Relaxed structures from a DFT study of O at the coincidence interface of Rh(111) with Ti(0001)

They can include metastable forms and reference structures, such as a clean host or a free molecule. Learned potentials proposed many of the starting structures, and made any amorphous part.

A periodic cell (ORh96Ti52), relaxed in r2SCAN with the first 29 atoms held:
149
Lattice="10.749 0 0 -5.3745 9.3089 0 -5.3745 3.103 22.1486" pbc="T T T"
Ti -4.969 7.659 18.939
Ti -3.785 2.795 19.011
Ti -0.864 3.446 18.991
Ti 2.001 4.011 18.991
Ti 4.849 4.749 19.002
Ti -2.893 5.594 19.023
Ti 0.08 6.21 18.991
Ti 2.954 6.893 19.023
Ti -1.983 8.308 19.002
Ti 0.976 9.065 19.011
Ti -7.024 9.92 19.002
Ti -4.219 10.489 19.023
Ti -1.349 11.116 19.011
Rh 0.406 4.556 21.026
Rh -6.277 6.887 21.047
Rh -3.647 6.912 21.047
Rh -4.983 9.177 21.047
Rh -2.258 4.454 21.055
Rh -4.87 4.568 21.092
Rh 3.139 4.638 21.051
Rh -1.033 6.882 21.051
Rh 1.65 6.914 21.055
Rh -7.695 9.118 21.092
Rh -2.342 9.29 21.092
Rh -6.264 11.456 21.051
Rh -3.549 11.609 21.055
Rh 0.303 9.237 21.178
Rh -8.971 11.435 21.178
Rh -0.864 11.614 21.178
Rh 1.777 0.652 1.214
Rh 4.456 0.664 1.185
Rh 7.126 0.702 1.185
Rh 9.817 0.718 1.218
Rh 0.419 3.004 1.188
Rh 3.093 2.98 1.184
Rh 5.758 2.995 1.185
Rh 8.446 3.017 1.185
Rh -0.945 5.32 1.188
Rh 1.743 5.345 1.188
Rh 4.399 5.318 1.217
Rh 7.086 5.321 1.214
Rh -2.251 7.634 1.218
Rh 0.427 7.672 1.185
Rh 3.101 7.698 1.214
Rh 5.78 7.66 1.254
Rh -0.938 2.246 3.384
Rh 1.752 2.226 3.386
Rh 4.434 2.219 3.375
Rh 7.118 2.236 3.375
Rh 3.078 4.547 3.384
Rh 5.764 4.546 3.384
Rh -2.285 4.554 3.386
Rh 0.406 4.556 3.387
Rh -3.62 6.873 3.393
Rh -0.923 6.874 3.384
Rh 1.75 6.887 3.386
Rh 4.426 6.884 3.393
Rh -4.962 9.219 3.393
Rh -2.264 9.201 3.384
Rh 0.416 9.212 3.375
Rh 3.093 9.23 3.385
Rh 5.774 6.097 5.547
Rh -3.613 8.434 5.547
Rh 4.431 8.445 5.548
Rh 0.42 1.462 5.563
Rh 3.109 1.46 5.566
Rh 5.78 1.453 5.568
Rh 8.468 1.456 5.567
Rh -0.934 3.774 5.577
Rh 1.752 3.787 5.577
Rh 4.434 3.78 5.567
Rh 7.122 3.762 5.566
Rh -2.281 6.089 5.562
Rh 0.398 6.107 5.577
Rh 3.078 6.116 5.563
Rh -0.935 8.432 5.567
Rh 1.736 8.445 5.566
Rh -3.632 5.287 7.726
Rh 4.41 5.346 7.726
Rh -2.281 7.626 7.726
Rh -4.969 7.657 7.679
Rh 3.06 7.687 7.726
Rh -6.285 10.002 7.726
Rh -3.583 10 7.727
Rh -2.262 2.996 7.773
Rh 0.426 3.014 7.77
Rh 3.091 3.025 7.774
Rh 5.767 3.003 7.771
Rh -0.938 5.309 7.77
Rh 1.731 5.342 7.77
Rh 0.389 7.646 7.772
Rh -0.931 9.974 7.77
Rh 1.756 9.997 7.77
Rh -3.671 6.828 9.859
Rh 4.411 6.952 9.861
Rh -4.899 9.199 9.859
Rh 5.696 4.555 10.028
Rh -2.238 9.138 10.03
Rh 3.133 9.285 10.029
Rh -0.851 2.205 10.061
Rh 1.834 2.215 10.066
Rh 4.456 2.202 10.064
Rh 7.09 2.225 10.064
Rh -2.335 4.49 10.066
Rh 0.406 4.556 10.086
Rh 3.07 4.643 10.06
Rh -1.002 6.819 10.06
Rh 1.717 6.963 10.067
Rh 0.419 9.24 10.062
Ti -2.143 2.24 12.104
Ti 0.749 2.915 12.122
Ti 3.687 3.502 12.102
Ti -4.068 4.292 12.133
Ti -1.184 5.078 12.122
Ti 1.656 5.668 12.121
Ti 4.553 6.268 12.06
Ti -3.151 7.287 12.058
Ti -0.32 7.919 12.103
Ti 2.421 8.556 12.134
Ti -5.554 9.415 12.059
Ti -2.505 10.119 12.136
Ti 0.409 10.758 12.179
O -4.967 7.656 12.539
Ti -3.734 2.651 14.438
Ti -0.848 3.371 14.383
Ti 2.062 4.058 14.382
Ti 4.929 4.739 14.421
Ti -2.879 5.504 14.409
Ti 0.012 6.235 14.382
Ti 2.874 6.924 14.409
Ti -4.966 7.662 14.447
Ti -2.011 8.376 14.421
Ti 0.83 9.093 14.439
Ti -7.067 9.857 14.421
Ti -4.149 10.543 14.409
Ti -1.245 11.229 14.438
Ti 0.797 2.87 16.743
Ti 3.714 3.564 16.742
Ti -4.134 4.367 16.717
Ti -1.25 5.057 16.743
Ti 1.668 5.737 16.742
Ti -6.223 6.422 16.704
Ti -3.272 7.188 16.704
Ti -0.389 7.916 16.743
Ti 2.514 8.581 16.715
Ti -5.412 9.364 16.706
Ti -2.538 10.026 16.715
Ti -7.483 11.493 16.743
Ti 0.405 10.761 16.773

A periodic cell (ORh96Ti52), relaxed in r2SCAN with the first 29 atoms held:
149
Lattice="10.749 0 0 -5.3745 9.3089 0 -5.3745 3.103 22.1486" pbc="T T T"
Ti -4.969 7.659 18.939
Ti -3.785 2.795 19.011
Ti -0.864 3.446 18.991
Ti 2.001 4.011 18.991
Ti 4.849 4.749 19.002
Ti -2.893 5.594 19.023
Ti 0.08 6.21 18.991
Ti 2.954 6.893 19.023
Ti -1.983 8.308 19.002
Ti 0.976 9.065 19.011
Ti -7.024 9.92 19.002
Ti -4.219 10.489 19.023
Ti -1.349 11.116 19.011
Rh 0.406 4.556 21.026
Rh -6.277 6.887 21.047
Rh -3.647 6.912 21.047
Rh -4.983 9.177 21.047
Rh -2.258 4.454 21.055
Rh -4.87 4.568 21.092
Rh 3.139 4.638 21.051
Rh -1.033 6.882 21.051
Rh 1.65 6.914 21.055
Rh -7.695 9.118 21.092
Rh -2.342 9.29 21.092
Rh -6.264 11.456 21.051
Rh -3.549 11.609 21.055
Rh 0.303 9.237 21.178
Rh -8.971 11.435 21.178
Rh -0.864 11.614 21.178
Rh 1.798 0.659 1.217
Rh 4.476 0.673 1.189
Rh 7.147 0.709 1.184
Rh 9.839 0.724 1.216
Rh 0.439 3.01 1.188
Rh 3.113 2.986 1.188
Rh 5.779 3.001 1.19
Rh 8.466 3.023 1.185
Rh -0.926 5.328 1.189
Rh 1.763 5.35 1.188
Rh 4.418 5.323 1.219
Rh 7.105 5.329 1.216
Rh -2.232 7.643 1.218
Rh 0.447 7.681 1.184
Rh 3.12 7.703 1.211
Rh 5.799 7.668 1.253
Rh 1.783 2.236 3.389
Rh 4.464 2.231 3.386
Rh 7.152 2.243 3.377
Rh -0.905 2.251 3.384
Rh -2.252 4.565 3.381
Rh 0.439 4.566 3.386
Rh 3.109 4.559 3.386
Rh 5.794 4.56 3.386
Rh -3.591 6.887 3.392
Rh -0.889 6.888 3.381
Rh 1.785 6.899 3.383
Rh 4.455 6.897 3.394
Rh -4.933 9.229 3.397
Rh -2.234 9.214 3.389
Rh 0.451 9.223 3.375
Rh 3.126 9.237 3.383
Rh -2.237 6.108 5.55
Rh 0.461 1.472 5.574
Rh 3.149 1.476 5.577
Rh 5.823 1.468 5.57
Rh 8.511 1.462 5.568
Rh -0.893 3.783 5.565
Rh 1.793 3.8 5.578
Rh 4.474 3.8 5.569
Rh 7.162 3.777 5.554
Rh 0.44 6.12 5.573
Rh 3.119 6.131 5.57
Rh 5.813 6.12 5.55
Rh -3.57 8.453 5.553
Rh -0.889 8.452 5.564
Rh 1.782 8.453 5.573
Rh 4.473 8.458 5.563
Rh -2.214 2.99 7.742
Rh -3.583 5.311 7.698
Rh -0.883 5.319 7.746
Rh 4.457 5.38 7.739
Rh -4.92 7.69 7.692
Rh -2.22 7.656 7.713
Rh -3.536 10.024 7.749
Rh 0.475 3.021 7.77
Rh 3.146 3.047 7.778
Rh 5.814 3.027 7.768
Rh 1.785 5.357 7.77
Rh 0.448 7.66 7.767
Rh 3.127 7.693 7.761
Rh -6.225 10.009 7.756
Rh -0.875 10.004 7.778
Rh 1.807 10.008 7.766
Rh -3.581 6.874 9.807
Rh -2.261 4.492 9.91
Rh 5.779 4.626 9.976
Rh -0.938 6.832 10.029
Rh 4.511 7.023 9.995
Rh -4.776 9.219 9.982
Rh -2.134 9.156 10.029
Rh 3.18 9.307 10.034
Rh -0.806 2.215 10.084
Rh 7.154 2.243 10.061
Rh 1.899 2.271 10.062
Rh 4.531 2.252 10.095
Rh 0.457 4.562 10.077
Rh 3.137 4.689 10.06
Rh 1.773 6.977 10.07
Rh 0.495 9.254 10.058
Ti -3.349 7.374 12.038
Ti -2.202 2.117 12.114
Ti 0.68 2.865 12.126
Ti 3.609 3.485 12.1
Ti -4.204 4.127 12.089
Ti -1.233 5.054 12.072
Ti 1.606 5.643 12.123
Ti -0.401 7.912 12.1
Ti 2.409 8.479 12.133
Ti -5.617 9.334 12.107
Ti -2.659 10.119 12.106
Ti 4.435 6.282 12.15
Ti 0.314 10.656 12.186
O -3.029 5.566 12.529
Ti -0.912 3.338 14.401
Ti 2.006 4.022 14.377
Ti 4.861 4.688 14.444
Ti -3.041 5.494 14.442
Ti -0.044 6.208 14.399
Ti 2.82 6.905 14.401
Ti -5.048 7.703 14.407
Ti -2.072 8.393 14.414
Ti 0.801 9.047 14.44
Ti -7.12 9.804 14.42
Ti -4.23 10.482 14.375
Ti -1.327 11.198 14.422
Ti -3.811 2.612 14.456
Ti 0.77 2.856 16.74
Ti 3.685 3.553 16.749
Ti -4.173 4.348 16.739
Ti -1.284 5.05 16.741
Ti 1.649 5.723 16.739
Ti -6.228 6.427 16.691
Ti -3.318 7.208 16.696
Ti -0.418 7.91 16.745
Ti 2.491 8.566 16.719
Ti -5.443 9.345 16.707
Ti -2.573 10.021 16.709
Ti -7.51 11.469 16.749
Ti 0.369 10.742 16.771

A periodic cell (ORh96Ti52), relaxed in r2SCAN with the first 29 atoms held:
149
Lattice="10.749 0 0 -5.3745 9.3089 0 -5.3745 3.103 22.1486" pbc="T T T"
Ti -4.969 7.659 18.939
Ti -3.785 2.795 19.011
Ti -0.864 3.446 18.991
Ti 2.001 4.011 18.991
Ti 4.849 4.749 19.002
Ti -2.893 5.594 19.023
Ti 0.08 6.21 18.991
Ti 2.954 6.893 19.023
Ti -1.983 8.308 19.002
Ti 0.976 9.065 19.011
Ti -7.024 9.92 19.002
Ti -4.219 10.489 19.023
Ti -1.349 11.116 19.011
Rh 0.406 4.556 21.026
Rh -6.277 6.887 21.047
Rh -3.647 6.912 21.047
Rh -4.983 9.177 21.047
Rh -2.258 4.454 21.055
Rh -4.87 4.568 21.092
Rh 3.139 4.638 21.051
Rh -1.033 6.882 21.051
Rh 1.65 6.914 21.055
Rh -7.695 9.118 21.092
Rh -2.342 9.29 21.092
Rh -6.264 11.456 21.051
Rh -3.549 11.609 21.055
Rh 0.303 9.237 21.178
Rh -8.971 11.435 21.178
Rh -0.864 11.614 21.178
Rh 1.801 0.63 1.215
Rh 4.48 0.638 1.183
Rh 7.152 0.677 1.187
Rh 9.843 0.695 1.222
Rh 0.442 2.982 1.19
Rh 3.118 2.953 1.187
Rh 5.784 2.968 1.189
Rh 8.47 2.994 1.189
Rh -0.923 5.297 1.187
Rh 1.767 5.32 1.187
Rh 4.425 5.292 1.218
Rh 7.11 5.298 1.215
Rh -2.229 7.611 1.213
Rh 0.451 7.647 1.179
Rh 3.127 7.674 1.214
Rh 5.804 7.639 1.254
Rh -0.898 2.206 3.39
Rh 1.788 2.185 3.392
Rh 4.47 2.174 3.378
Rh 7.16 2.192 3.38
Rh -2.245 4.519 3.383
Rh 0.441 4.519 3.386
Rh 3.113 4.508 3.379
Rh 5.803 4.509 3.379
Rh -3.58 6.841 3.392
Rh -0.884 6.841 3.378
Rh 4.465 6.849 3.392
Rh 1.786 6.851 3.38
Rh -4.923 9.182 3.401
Rh -2.227 9.161 3.385
Rh 0.453 9.169 3.37
Rh 3.134 9.189 3.39
Rh 4.479 3.721 5.546
Rh 7.174 3.709 5.549
Rh 5.828 6.051 5.538
Rh 0.467 1.41 5.58
Rh 3.151 1.407 5.577
Rh 5.832 1.39 5.564
Rh 8.523 1.397 5.575
Rh -0.887 3.725 5.575
Rh 1.794 3.741 5.573
Rh -2.228 6.049 5.56
Rh 0.446 6.065 5.574
Rh 3.127 6.067 5.55
Rh -3.557 8.389 5.56
Rh -0.881 8.384 5.572
Rh 1.795 8.39 5.572
Rh 4.492 8.393 5.562
Rh 5.836 2.908 7.728
Rh -3.558 5.231 7.692
Rh 1.779 5.289 7.75
Rh 4.472 5.27 7.682
Rh -4.88 7.6 7.698
Rh 3.156 7.613 7.738
Rh -2.203 2.919 7.764
Rh 0.471 2.951 7.777
Rh 3.139 2.959 7.761
Rh -0.882 5.253 7.764
Rh -2.214 7.571 7.752
Rh 0.463 7.592 7.783
Rh -6.215 9.931 7.761
Rh -3.542 9.938 7.766
Rh -0.874 9.919 7.773
Rh 1.835 9.922 7.782
Rh 5.821 4.441 9.809
Rh 4.554 6.814 9.842
Rh -3.566 6.714 9.944
Rh -2.239 4.399 10.03
Rh 3.134 4.568 9.961
Rh -4.773 9.076 10.017
Rh -2.14 9.078 10.036
Rh -0.791 2.117 10.071
Rh 4.502 2.145 10.082
Rh 7.161 2.121 10.085
Rh 1.876 2.181 10.075
Rh 0.458 4.502 10.082
Rh -0.886 6.783 10.077
Rh 1.844 6.905 10.067
Rh 3.255 9.142 10.069
Rh 0.491 9.155 10.076
Ti -4.098 4.477 12.024
Ti -2.189 2.325 12.105
Ti 0.669 2.983 12.126
Ti 3.566 3.6 12.066
Ti -1.282 5.185 12.11
Ti 1.498 5.795 12.129
Ti 4.266 6.673 12.09
Ti -3.38 7.424 12.112
Ti -5.614 9.527 12.123
Ti -2.681 10.156 12.108
Ti -0.499 8.026 12.152
Ti 2.242 8.776 12.159
Ti 0.277 10.85 12.18
O 4.877 4.935 12.542
Ti -3.802 2.727 14.433
Ti -0.927 3.454 14.377
Ti 1.966 4.136 14.412
Ti -2.949 5.6 14.399
Ti -0.096 6.311 14.417
Ti 2.755 7.074 14.416
Ti -5.034 7.794 14.408
Ti -2.127 8.471 14.418
Ti -7.134 9.902 14.409
Ti -4.251 10.597 14.379
Ti -1.377 11.299 14.446
Ti 4.852 4.801 14.455
Ti 0.731 9.19 14.459
Ti 0.758 2.901 16.743
Ti -4.154 4.413 16.712
Ti -1.287 5.091 16.745
Ti 1.638 5.78 16.746
Ti -6.251 6.496 16.686
Ti -3.316 7.234 16.7
Ti -0.438 7.957 16.747
Ti 2.471 8.625 16.729
Ti -5.445 9.388 16.706
Ti -2.586 10.062 16.715
Ti -7.516 11.518 16.741
Ti 3.668 3.597 16.76
Ti 0.359 10.807 16.775

A periodic cell (ORh96Ti52), relaxed in r2SCAN with the first 29 atoms held:
149
Lattice="10.749 0 0 -5.3745 9.3089 0 -5.3745 3.103 22.1486" pbc="T T T"
Ti -4.969 7.659 18.939
Ti -3.785 2.795 19.011
Ti -0.864 3.446 18.991
Ti 2.001 4.011 18.991
Ti 4.849 4.749 19.002
Ti -2.893 5.594 19.023
Ti 0.08 6.21 18.991
Ti 2.954 6.893 19.023
Ti -1.983 8.308 19.002
Ti 0.976 9.065 19.011
Ti -7.024 9.92 19.002
Ti -4.219 10.489 19.023
Ti -1.349 11.116 19.011
Rh 0.406 4.556 21.026
Rh -6.277 6.887 21.047
Rh -3.647 6.912 21.047
Rh -4.983 9.177 21.047
Rh -2.258 4.454 21.055
Rh -4.87 4.568 21.092
Rh 3.139 4.638 21.051
Rh -1.033 6.882 21.051
Rh 1.65 6.914 21.055
Rh -7.695 9.118 21.092
Rh -2.342 9.29 21.092
Rh -6.264 11.456 21.051
Rh -3.549 11.609 21.055
Rh 0.303 9.237 21.178
Rh -8.971 11.435 21.178
Rh -0.864 11.614 21.178
Rh 1.778 0.658 1.216
Rh 4.457 0.671 1.188
Rh 7.128 0.708 1.189
Rh 9.819 0.723 1.219
Rh 0.421 3.01 1.187
Rh 3.095 2.987 1.185
Rh 5.761 3.001 1.188
Rh 8.447 3.022 1.185
Rh -0.943 5.328 1.183
Rh 4.401 5.325 1.219
Rh 7.088 5.328 1.215
Rh 1.746 5.352 1.187
Rh -2.25 7.641 1.217
Rh 0.429 7.68 1.185
Rh 3.104 7.704 1.216
Rh 5.781 7.667 1.255
Rh 1.752 2.236 3.384
Rh 4.436 2.232 3.377
Rh 7.126 2.248 3.378
Rh -0.934 2.255 3.383
Rh -2.279 4.567 3.38
Rh 0.406 4.567 3.38
Rh 3.08 4.56 3.383
Rh 5.771 4.561 3.387
Rh -3.618 6.884 3.397
Rh -0.921 6.882 3.379
Rh 1.754 6.896 3.386
Rh 4.43 6.896 3.399
Rh -4.96 9.228 3.398
Rh -2.265 9.209 3.386
Rh 0.419 9.22 3.38
Rh 3.098 9.238 3.39
Rh 0.423 1.473 5.57
Rh 3.109 1.474 5.561
Rh 5.787 1.466 5.556
Rh 8.476 1.467 5.57
Rh -0.928 3.786 5.571
Rh 1.757 3.802 5.57
Rh 4.439 3.802 5.557
Rh 7.129 3.781 5.571
Rh -2.278 6.104 5.565
Rh 0.4 6.118 5.569
Rh 3.084 6.133 5.569
Rh 5.778 6.118 5.561
Rh -3.614 8.447 5.56
Rh -0.935 8.444 5.561
Rh 1.742 8.455 5.57
Rh 4.436 8.457 5.565
Rh 3.095 3.047 7.75
Rh 5.783 3.033 7.738
Rh -3.623 5.315 7.739
Rh 4.416 5.381 7.745
Rh -2.286 7.637 7.737
Rh -4.967 7.679 7.713
Rh 3.065 7.7 7.749
Rh -3.584 10.018 7.738
Rh -0.926 9.982 7.745
Rh -2.248 3.011 7.767
Rh 0.432 3.031 7.766
Rh -0.932 5.322 7.765
Rh 1.733 5.36 7.76
Rh 0.39 7.657 7.761
Rh -6.271 10.012 7.751
Rh 1.764 10.013 7.764
Rh 4.491 2.256 9.88
Rh -3.695 6.834 9.923
Rh -4.854 9.215 9.948
Rh 7.098 2.264 10.047
Rh 5.697 4.572 10.041
Rh 3.077 4.676 10.035
Rh -1.012 6.827 10.046
Rh 4.405 7.021 9.96
Rh -2.21 9.142 9.994
Rh 0.424 9.259 10.041
Rh 3.125 9.336 10.033
Rh -0.834 2.222 10.058
Rh 1.853 2.259 10.062
Rh -2.322 4.499 10.063
Rh 0.412 4.57 10.091
Rh 1.695 6.973 10.059
Ti -2.111 2.215 12.102
Ti 3.702 3.542 12.052
Ti -4.033 4.323 12.133
Ti -1.188 5.075 12.138
Ti 1.68 5.636 12.126
Ti 4.618 6.284 12.108
Ti -3.198 7.25 12.106
Ti -0.313 7.846 12.086
Ti 2.482 8.423 12.103
Ti -5.602 9.291 12.103
Ti -2.798 10.059 12.053
Ti 0.54 10.66 12.133
Ti 0.69 2.892 12.151
O -1.254 11.026 12.585
Ti -4.96 7.637 14.341
Ti -0.885 3.362 14.405
Ti 2.074 4.036 14.398
Ti 4.928 4.734 14.438
Ti -2.919 5.527 14.385
Ti 0.025 6.205 14.388
Ti 2.932 6.918 14.37
Ti -7.106 9.815 14.398
Ti -4.236 10.47 14.394
Ti -3.727 2.655 14.457
Ti -2.049 8.307 14.459
Ti 0.889 9.014 14.466
Ti -1.287 11.216 14.495
Ti 0.795 2.857 16.742
Ti -4.124 4.356 16.72
Ti -1.263 5.055 16.739
Ti 1.676 5.734 16.737
Ti -6.202 6.43 16.697
Ti -3.315 7.18 16.701
Ti -0.406 7.896 16.747
Ti 2.52 8.559 16.725
Ti -5.429 9.318 16.694
Ti -2.566 9.998 16.712
Ti -7.477 11.458 16.744
Ti 3.715 3.572 16.761
Ti 0.409 10.74 16.772

A periodic cell (ORh96Ti52), relaxed in r2SCAN with the first 29 atoms held:
149
Lattice="10.749 0 0 -5.3745 9.3089 0 -5.3745 3.103 22.1486" pbc="T T T"
Ti -4.969 7.659 18.939
Ti -3.785 2.795 19.011
Ti -0.864 3.446 18.991
Ti 2.001 4.011 18.991
Ti 4.849 4.749 19.002
Ti -2.893 5.594 19.023
Ti 0.08 6.21 18.991
Ti 2.954 6.893 19.023
Ti -1.983 8.308 19.002
Ti 0.976 9.065 19.011
Ti -7.024 9.92 19.002
Ti -4.219 10.489 19.023
Ti -1.349 11.116 19.011
Rh 0.406 4.556 21.026
Rh -6.277 6.887 21.047
Rh -3.647 6.912 21.047
Rh -4.983 9.177 21.047
Rh -2.258 4.454 21.055
Rh -4.87 4.568 21.092
Rh 3.139 4.638 21.051
Rh -1.033 6.882 21.051
Rh 1.65 6.914 21.055
Rh -7.695 9.118 21.092
Rh -2.342 9.29 21.092
Rh -6.264 11.456 21.051
Rh -3.549 11.609 21.055
Rh 0.303 9.237 21.178
Rh -8.971 11.435 21.178
Rh -0.864 11.614 21.178
Rh 1.776 0.652 1.214
Rh 4.455 0.664 1.189
Rh 7.125 0.701 1.189
Rh 9.816 0.718 1.217
Rh 0.419 3.005 1.187
Rh 3.093 2.98 1.185
Rh 5.758 2.995 1.187
Rh 8.444 3.017 1.186
Rh -0.946 5.321 1.188
Rh 1.743 5.346 1.187
Rh 4.398 5.318 1.215
Rh 7.085 5.321 1.213
Rh -2.252 7.634 1.219
Rh 0.426 7.673 1.186
Rh 3.101 7.698 1.214
Rh 5.78 7.66 1.253
Rh -0.938 2.244 3.381
Rh 1.751 2.225 3.383
Rh 4.432 2.221 3.38
Rh 7.118 2.237 3.38
Rh -2.287 4.557 3.384
Rh 0.406 4.558 3.384
Rh 3.08 4.551 3.381
Rh 5.763 4.551 3.384
Rh -3.625 6.874 3.395
Rh -0.927 6.875 3.385
Rh 1.751 6.887 3.385
Rh 4.426 6.884 3.393
Rh -4.964 9.215 3.394
Rh -2.269 9.2 3.388
Rh 0.413 9.211 3.381
Rh 3.094 9.226 3.387
Rh 0.421 1.46 5.558
Rh 3.106 1.459 5.567
Rh 5.778 1.454 5.567
Rh 8.468 1.454 5.562
Rh -0.935 3.774 5.567
Rh 1.754 3.789 5.566
Rh 4.434 3.786 5.566
Rh 7.121 3.766 5.567
Rh -2.285 6.092 5.564
Rh 0.396 6.108 5.571
Rh 3.078 6.117 5.567
Rh 5.772 6.101 5.563
Rh -3.618 8.431 5.559
Rh -0.94 8.432 5.567
Rh 1.737 8.444 5.569
Rh 4.433 8.442 5.561
Rh 0.43 3.015 7.747
Rh -3.635 5.298 7.732
Rh -2.292 7.62 7.742
Rh -4.971 7.657 7.717
Rh 3.062 7.68 7.74
Rh -6.281 9.987 7.72
Rh -3.591 9.992 7.729
Rh -2.265 2.995 7.755
Rh 3.094 3.031 7.763
Rh 5.763 3.009 7.761
Rh -0.939 5.313 7.759
Rh 1.735 5.347 7.758
Rh 4.407 5.36 7.75
Rh 0.386 7.65 7.762
Rh -0.934 9.974 7.765
Rh 1.754 9.997 7.768
Rh -0.849 2.185 9.945
Rh -3.7 6.802 9.946
Rh -4.872 9.194 9.947
Rh 1.837 2.223 10.021
Rh -2.324 4.486 10.023
Rh 5.677 4.545 10.019
Rh 0.402 4.558 10.023
Rh -1.007 6.827 10.05
Rh 4.397 6.992 9.958
Rh -2.229 9.136 10.009
Rh 3.129 9.313 10.019
Rh 4.455 2.204 10.055
Rh 7.087 2.241 10.064
Rh 3.062 4.655 10.069
Rh 1.695 6.967 10.051
Rh 0.417 9.251 10.058
Ti -2.149 2.082 12.062
Ti 0.841 2.908 12.087
Ti 3.763 3.523 12.091
Ti -4.044 4.363 12.104
Ti -1.208 5.2 12.1
Ti 1.712 5.688 12.121
Ti 4.621 6.31 12.125
Ti -3.239 7.352 12.109
Ti -0.348 7.968 12.088
Ti 2.464 8.46 12.106
Ti -5.523 9.28 12.124
Ti -2.533 10.117 12.11
Ti 0.413 10.754 12.178
O -0.917 3.404 12.622
Ti 2.109 4.044 14.4
Ti 4.944 4.735 14.414
Ti -2.934 5.59 14.407
Ti 0.03 6.287 14.398
Ti 2.933 6.939 14.382
Ti -4.959 7.651 14.371
Ti -2.015 8.391 14.401
Ti 0.855 9.088 14.42
Ti -7.095 9.803 14.432
Ti -4.135 10.487 14.393
Ti -1.257 11.21 14.423
Ti -3.768 2.654 14.469
Ti -0.874 3.363 14.515
Ti 3.738 3.569 16.743
Ti -4.122 4.377 16.714
Ti 1.677 5.735 16.739
Ti -6.2 6.436 16.692
Ti -3.298 7.217 16.699
Ti -0.4 7.928 16.744
Ti 2.505 8.562 16.715
Ti -5.414 9.344 16.694
Ti -2.54 10.031 16.717
Ti 0.828 2.855 16.752
Ti -1.262 5.098 16.754
Ti 0.399 10.754 16.777
Ti -7.505 11.457 16.764
